Relaxed surfaces of Ta5Nb3O12 (R3)

Miller indices refer to the conventional cell with roughly a = 8.0 Å, c = 14.5 Å. A slab's termination, or an adsorbate's site, needn't be the most stable one. Unless it was free, the lattice is the bulk crystal's, which may come from another functional.

A (10-11) slab (6 Nb, 24 O and 10 Ta atoms), relaxed in r2SCAN with the first 16 atoms held:
40
Lattice="6.7195 0 0 -1.884 6.4499 0 0 0 26.5452" pbc="T T F"
Nb -0.07 1.196 10.819
O 0.148 3.335 11.236
O 2.133 1.531 11.381
O 2.075 5.489 11.755
Ta 4.133 1.099 11.912
Ta 1.923 3.596 11.871
O 3.964 3.2 12.347
O 6.069 0.864 12.802
O 1.676 3.366 13.743
O 3.832 1.033 14.153
Nb 3.667 3.136 14.624
Ta 5.845 0.655 14.68
O 3.824 5.213 14.825
O 5.695 2.709 15.164
O 0.904 0.942 15.295
Ta 1.145 3.029 15.719
O 3.694 2.011 7.543
O 3.933 6.198 7.87
Nb 5.494 1.833 8.268
O -1.074 3.891 8.627
O 0.88 1.537 8.774
Ta -1.125 5.922 8.841
O 0.831 6.08 9.059
Ta 3.008 1.675 9.313
Nb 2.819 5.976 9.754
O 2.865 3.676 9.975
Ta 4.929 3.334 10.476
O 4.86 5.466 10.602
O 1.043 5.193 15.935
Nb 2.865 0.903 16.046
O 4.914 0.53 16.581
Ta 3.102 4.704 16.774
Nb 4.773 2.557 17.237
O 5.061 4.646 17.47
Ta 0.301 4.794 17.711
O 0.214 2.718 17.783
O 2.129 0.375 17.946
Ta 2.287 2.418 18.244
O 1.998 4.514 18.655
O 4.05 2.238 19.019

A (10-11) slab (12 Nb, 48 O and 20 Ta atoms), relaxed in r2SCAN with the first 26 atoms held:
80
Lattice="6.7195 0 0 -2.9515 12.8999 0 0 0 27.4868" pbc="T T F"
O -0.148 2.919 11.755
O 1.736 9.369 11.755
Ta 1.78 2.174 11.912
Ta 4.796 3.596 11.871
Ta 3.664 8.624 11.912
Ta -0.039 10.046 11.871
O 3.845 1.748 12.347
O -0.991 8.198 12.347
O 1.012 0.382 12.802
O 2.896 6.832 12.802
O 4.645 3.898 13.743
O -0.191 10.348 13.743
O 1.801 2.482 14.153
O 3.685 8.932 14.153
Nb 3.866 2.05 14.624
Nb -0.97 8.5 14.624
Ta 0.874 0.655 14.68
Ta 2.758 7.105 14.68
O 5.816 1.318 14.825
O 0.98 7.768 14.825
O 2.888 0.224 15.164
O 4.772 6.674 15.164
O 2.535 5.318 15.295
O -2.301 11.768 15.295
Ta 4.47 4.502 15.719
Ta -0.365 10.952 15.719
O 2.759 2.257 7.551
O -0.005 0.88 7.89
O 1.874 7.329 7.888
Nb 2.089 0.576 8.295
Nb 3.975 7.068 8.335
O -0.822 6.376 8.628
O -1.72 11.521 8.716
O 1.075 12.784 8.67
O 3.076 5.07 8.754
Ta 1.161 5.801 8.842
Ta 3.064 12.259 8.859
O 2.623 10.33 8.977
O 0.729 3.892 9.05
Ta 2.629 3.038 9.296
Ta 4.478 9.504 9.311
Nb 1.976 8.515 9.732
Nb 0.099 2.029 9.769
O 4.589 2.649 9.977
O -0.27 9.134 9.978
Ta 3.694 0.752 10.49
Ta -1.129 7.232 10.485
O 5.765 0.25 10.601
O 0.945 6.715 10.568
Nb 3.043 6.098 10.792
Nb -1.815 12.517 10.827
O 5.083 5.366 11.246
O 0.253 11.809 11.269
O 2.75 3.961 11.411
O -2.062 10.433 11.604
O -0.141 3.976 15.94
Nb 1.952 3.436 16.055
Nb 3.77 9.933 16.066
O 1.563 10.411 16.102
O 1.031 1.561 16.569
O 2.907 8.039 16.579
Ta 5.543 2.136 16.776
Ta 0.73 8.619 16.795
Nb 3.047 1.122 17.225
Nb 4.883 7.596 17.225
O 4.983 0.326 17.484
O 0.092 6.743 17.475
Ta -0.329 4.821 17.705
O -0.234 11.83 17.66
O 4.427 5.488 17.788
O 1.652 4.297 17.93
O 3.571 10.769 17.975
Ta 3.562 3.566 18.239
Ta -1.235 10.006 18.244
Ta 1.748 11.441 18.38
O 5.67 3.263 18.636
O 0.815 9.618 18.563
O 2.89 1.921 18.987
O -1.915 8.367 19.002
O 1.764 11.883 20.035
